Relaxed structures from a DFT study of the etch step (*Si)Si(OH)3 + H2O(g) → *SiH + Si(OH)4(g) (H2O breaking the last Si-Si back bond; once the site has reacted with 2 H2O) on Si(100)-(2×1), with one H on each dimer atom

They can include metastable forms and reference structures, such as a clean host or a free molecule. Learned potentials proposed many of the starting structures, and made any amorphous part.

A slab (H30O4Si56), relaxed in r2SCAN+rVV10 with the first 32 atoms held:
90
Lattice="10.8715 0 0 0 10.8715 0 0 0 27.5" pbc="T T F"
H 0.806 0.806 6.005
H 6.239 0.804 6
H 1.912 1.912 6.005
H 7.35 1.914 6
H 3.524 3.524 6.005
H 8.957 3.522 6
H 4.63 4.63 6.005
H 10.068 4.632 6
H 0.804 6.239 6
H 6.242 6.242 6.005
H 7.348 7.348 6.005
H 1.914 7.35 6
H 3.522 8.957 6
H 8.959 8.959 6.005
H 4.632 10.068 6
H 10.066 10.066 6.005
Si 0 0 6.928
Si 5.436 0 6.928
Si 2.718 2.718 6.928
Si 8.154 2.718 6.928
Si 0 5.436 6.928
Si 5.436 5.436 6.928
Si 2.718 8.154 6.928
Si 8.154 8.154 6.928
Si 4.077 1.359 8.287
Si 9.513 1.359 8.287
Si 1.359 4.077 8.287
Si 6.795 4.077 8.287
Si 4.077 6.795 8.287
Si 9.513 6.795 8.287
Si 1.359 9.513 8.287
Si 6.795 9.513 8.287
Si 8.129 0.023 9.639
Si 0.002 2.733 9.649
Si 5.448 2.694 9.645
Si 8.175 5.414 9.622
Si 2.693 5.457 9.647
Si 0.027 8.119 9.638
Si 5.414 8.169 9.64
Si 2.728 0.008 9.666
Si 4.076 4.085 10.932
Si 6.812 6.79 10.908
Si 9.524 9.514 10.899
Si 1.403 1.428 11.005
Si 9.508 4.07 11.033
Si 6.78 1.351 11.075
Si 1.343 6.774 11.089
Si 4.059 9.498 11.061
Si 5.472 5.412 12.22
Si 8.157 8.162 12.219
Si 0.016 10.864 12.215
Si 8.172 2.715 12.431
Si 2.76 2.829 12.391
Si 10.817 5.415 12.464
Si 2.708 8.138 12.472
Si 5.402 10.854 12.457
Si 9.542 1.23 13.671
Si 6.768 4.128 13.701
Si 4.204 6.733 13.657
Si 9.42 6.869 13.716
Si 6.844 9.427 13.697
Si 1.283 9.577 13.718
Si 4.029 1.41 13.77
Si 1.298 4.042 13.835
H 3.54 5.662 14.445
Si 0.429 2.118 14.902
Si 7.647 5.937 14.941
Si 5.948 7.64 14.922
Si 10.329 8.68 14.909
Si 8.613 10.355 14.917
Si 2.198 0.487 14.952
Si 5.496 2.705 15.067
H 6.462 1.79 15.747
Si 1.544 5.135 15.911
O 2.045 6.713 16.014
H 4.791 3.481 16.118
H 0.019 2.423 16.31
H 7.997 5.576 16.348
H 1.338 7.313 16.288
H 5.56 8.044 16.308
H 10.673 8.341 16.33
H 8.267 10.741 16.316
H 2.527 0.111 16.358
O 10.861 5.264 16.441
H 10.406 4.446 16.654
O 2.477 4.197 16.844
H 3.661 6.661 17.279
H 3.162 4.664 17.366
H 5.063 6.202 17.705
O 4.13 6.083 17.9

A slab (H30O4Si56), relaxed in r2SCAN+rVV10 with the first 32 atoms held:
90
Lattice="10.8715 0 0 0 10.8715 0 0 0 27.5" pbc="T T F"
H 0.806 0.806 6.005
H 6.239 0.804 6
H 1.912 1.912 6.005
H 7.35 1.914 6
H 3.524 3.524 6.005
H 8.957 3.522 6
H 4.63 4.63 6.005
H 10.068 4.632 6
H 0.804 6.239 6
H 6.242 6.242 6.005
H 7.348 7.348 6.005
H 1.914 7.35 6
H 3.522 8.957 6
H 8.959 8.959 6.005
H 4.632 10.068 6
H 10.066 10.066 6.005
Si 0 0 6.928
Si 5.436 0 6.928
Si 2.718 2.718 6.928
Si 8.154 2.718 6.928
Si 0 5.436 6.928
Si 5.436 5.436 6.928
Si 2.718 8.154 6.928
Si 8.154 8.154 6.928
Si 4.077 1.359 8.287
Si 9.513 1.359 8.287
Si 1.359 4.077 8.287
Si 6.795 4.077 8.287
Si 4.077 6.795 8.287
Si 9.513 6.795 8.287
Si 1.359 9.513 8.287
Si 6.795 9.513 8.287
Si 8.13 0.021 9.64
Si 0 2.735 9.649
Si 5.448 2.692 9.644
Si 8.177 5.414 9.621
Si 2.692 5.457 9.646
Si 0.026 8.119 9.64
Si 5.414 8.17 9.64
Si 2.728 0.008 9.666
Si 4.081 4.088 10.93
Si 6.818 6.794 10.904
Si 9.522 9.513 10.902
Si 1.4 1.428 11.003
Si 9.508 4.073 11.035
Si 6.779 1.348 11.075
Si 1.343 6.774 11.09
Si 4.055 9.494 11.063
Si 5.479 5.418 12.213
Si 8.155 8.162 12.228
Si 0.017 10.863 12.214
Si 8.173 2.712 12.429
Si 2.757 2.835 12.384
Si 10.814 5.42 12.468
Si 2.709 8.131 12.478
Si 5.406 10.845 12.456
Si 9.541 1.228 13.668
Si 6.781 4.141 13.694
Si 4.21 6.726 13.658
Si 9.417 6.871 13.726
Si 6.832 9.414 13.71
Si 1.275 9.568 13.718
Si 4.017 1.401 13.754
Si 1.293 4.037 13.838
H 3.564 5.618 14.411
Si 2.187 0.485 14.941
Si 0.422 2.121 14.905
Si 5.94 7.625 14.948
Si 10.321 8.685 14.92
Si 8.604 10.357 14.912
Si 5.48 2.72 15.033
Si 7.653 5.935 14.959
O 1.99 6.804 15.728
H 6.388 1.846 15.832
Si 1.523 5.231 15.862
H 4.754 3.547 16.046
H 2.531 0.12 16.349
H 0.022 2.419 16.311
H 1.465 7.388 16.289
H 5.534 8.014 16.33
H 10.653 8.37 16.346
H 8.259 10.762 16.307
H 8.011 5.557 16.355
O 0.019 5.284 16.487
H 3.32 4.131 16.71
O 2.425 4.391 16.961
H 10.721 4.681 17.24
H 1.21 3.681 18.378
H 0.025 2.76 18.696
O 0.296 3.683 18.701

A slab (H30O4Si56), relaxed in r2SCAN+rVV10 with the first 32 atoms held:
90
Lattice="10.8715 0 0 0 10.8715 0 0 0 27.5" pbc="T T F"
H 0.806 0.806 6.005
H 6.239 0.804 6
H 1.912 1.912 6.005
H 7.35 1.914 6
H 3.524 3.524 6.005
H 8.957 3.522 6
H 4.63 4.63 6.005
H 10.068 4.632 6
H 0.804 6.239 6
H 6.242 6.242 6.005
H 7.348 7.348 6.005
H 1.914 7.35 6
H 3.522 8.957 6
H 8.959 8.959 6.005
H 4.632 10.068 6
H 10.066 10.066 6.005
Si 0 0 6.928
Si 5.436 0 6.928
Si 2.718 2.718 6.928
Si 8.154 2.718 6.928
Si 0 5.436 6.928
Si 5.436 5.436 6.928
Si 2.718 8.154 6.928
Si 8.154 8.154 6.928
Si 4.077 1.359 8.287
Si 9.513 1.359 8.287
Si 1.359 4.077 8.287
Si 6.795 4.077 8.287
Si 4.077 6.795 8.287
Si 9.513 6.795 8.287
Si 1.359 9.513 8.287
Si 6.795 9.513 8.287
Si 8.131 0.023 9.638
Si 5.45 2.694 9.645
Si 8.176 5.413 9.624
Si 2.692 5.456 9.646
Si 0.026 8.119 9.64
Si 5.414 8.169 9.64
Si 2.727 0.008 9.664
Si 0 2.734 9.651
Si 4.081 4.086 10.929
Si 6.816 6.794 10.91
Si 9.524 9.514 10.9
Si 1.401 1.428 11.004
Si 9.509 4.075 11.039
Si 6.788 1.355 11.073
Si 1.338 6.767 11.088
Si 4.053 9.495 11.059
Si 5.468 5.422 12.219
Si 8.161 8.162 12.226
Si 0.017 10.862 12.217
Si 8.178 2.717 12.439
Si 2.76 2.832 12.384
Si 5.413 10.849 12.443
Si 10.819 5.411 12.478
Si 2.701 8.13 12.465
Si 9.547 1.229 13.679
Si 4.029 1.395 13.743
Si 6.778 4.148 13.701
Si 4.19 6.73 13.656
Si 9.422 6.873 13.73
Si 6.832 9.422 13.696
Si 1.275 9.558 13.711
Si 1.302 4.026 13.843
H 3.526 5.649 14.427
Si 2.215 0.457 14.926
Si 0.462 2.088 14.896
Si 7.627 5.972 14.942
Si 5.915 7.651 14.93
Si 10.327 8.68 14.928
Si 8.607 10.35 14.906
Si 5.457 2.739 15.031
O 1.918 6.734 15.812
H 6.362 1.886 15.862
Si 1.45 5.159 15.911
H 4.708 3.574 16.019
H 2.558 0.092 16.333
H 0.138 2.364 16.322
H 5.525 8.043 16.316
H 8.252 10.759 16.302
O 10.782 5.249 16.431
H 7.955 5.647 16.36
H 1.417 7.311 16.4
H 10.646 8.376 16.357
H 10.267 4.48 16.736
H 3.219 4.073 16.781
H 8.042 3.668 17.011
O 2.313 4.306 17.005
H 8.906 2.405 17.075
O 8.904 3.343 17.289

A slab (H30O4Si56), relaxed in r2SCAN+rVV10 with the first 32 atoms held:
90
Lattice="10.8715 0 0 0 10.8715 0 0 0 27.5" pbc="T T F"
H 0.806 0.806 6.005
H 6.239 0.804 6
H 1.912 1.912 6.005
H 7.35 1.914 6
H 3.524 3.524 6.005
H 8.957 3.522 6
H 4.63 4.63 6.005
H 10.068 4.632 6
H 0.804 6.239 6
H 6.242 6.242 6.005
H 7.348 7.348 6.005
H 1.914 7.35 6
H 3.522 8.957 6
H 8.959 8.959 6.005
H 4.632 10.068 6
H 10.066 10.066 6.005
Si 0 0 6.928
Si 5.436 0 6.928
Si 2.718 2.718 6.928
Si 8.154 2.718 6.928
Si 0 5.436 6.928
Si 5.436 5.436 6.928
Si 2.718 8.154 6.928
Si 8.154 8.154 6.928
Si 4.077 1.359 8.287
Si 9.513 1.359 8.287
Si 1.359 4.077 8.287
Si 6.795 4.077 8.287
Si 4.077 6.795 8.287
Si 9.513 6.795 8.287
Si 1.359 9.513 8.287
Si 6.795 9.513 8.287
Si 8.129 0.027 9.637
Si 5.449 2.694 9.646
Si 8.178 5.412 9.626
Si 2.695 5.454 9.646
Si 0.026 8.118 9.637
Si 5.415 8.165 9.64
Si 2.726 0.013 9.663
Si 10.87 2.733 9.651
Si 4.077 4.083 10.934
Si 6.808 6.782 10.914
Si 9.521 9.513 10.891
Si 1.397 1.427 11.008
Si 9.51 4.07 11.044
Si 4.063 9.509 11.049
Si 6.792 1.363 11.077
Si 1.339 6.765 11.086
Si 5.484 5.388 12.233
Si 8.148 8.17 12.211
Si 0.007 10.859 12.214
Si 2.752 2.833 12.39
Si 2.712 8.139 12.442
Si 5.413 10.863 12.443
Si 8.18 2.721 12.454
Si 10.82 5.412 12.481
Si 4.211 6.744 13.625
Si 9.552 1.231 13.685
Si 4.029 1.41 13.743
Si 6.788 4.131 13.75
Si 9.403 6.875 13.704
Si 6.834 9.432 13.692
Si 1.283 9.562 13.702
Si 1.293 4.022 13.862
H 3.479 5.723 14.416
Si 2.227 0.456 14.924
Si 0.461 2.073 14.913
Si 5.921 7.663 14.923
Si 10.322 8.672 14.91
Si 8.611 10.352 14.907
Si 7.627 5.981 14.955
Si 5.487 2.686 15.064
H 1.816 7.267 15.55
H 6.353 1.729 15.802
Si 1.494 5.062 15.984
H 4.757 3.484 16.094
O 2.037 6.592 16.199
H 2.573 0.073 16.325
H 0.136 2.319 16.343
H 5.508 8.056 16.302
H 10.669 8.31 16.32
H 8.267 10.734 16.311
O 8.475 3.21 16.443
H 7.992 5.719 16.372
H 9.291 3.728 16.535
O 10.777 5.028 16.456
H 8.702 2.334 16.767
H 3.233 3.959 16.883
H 10.472 5.847 16.86
O 2.295 4.113 17.035
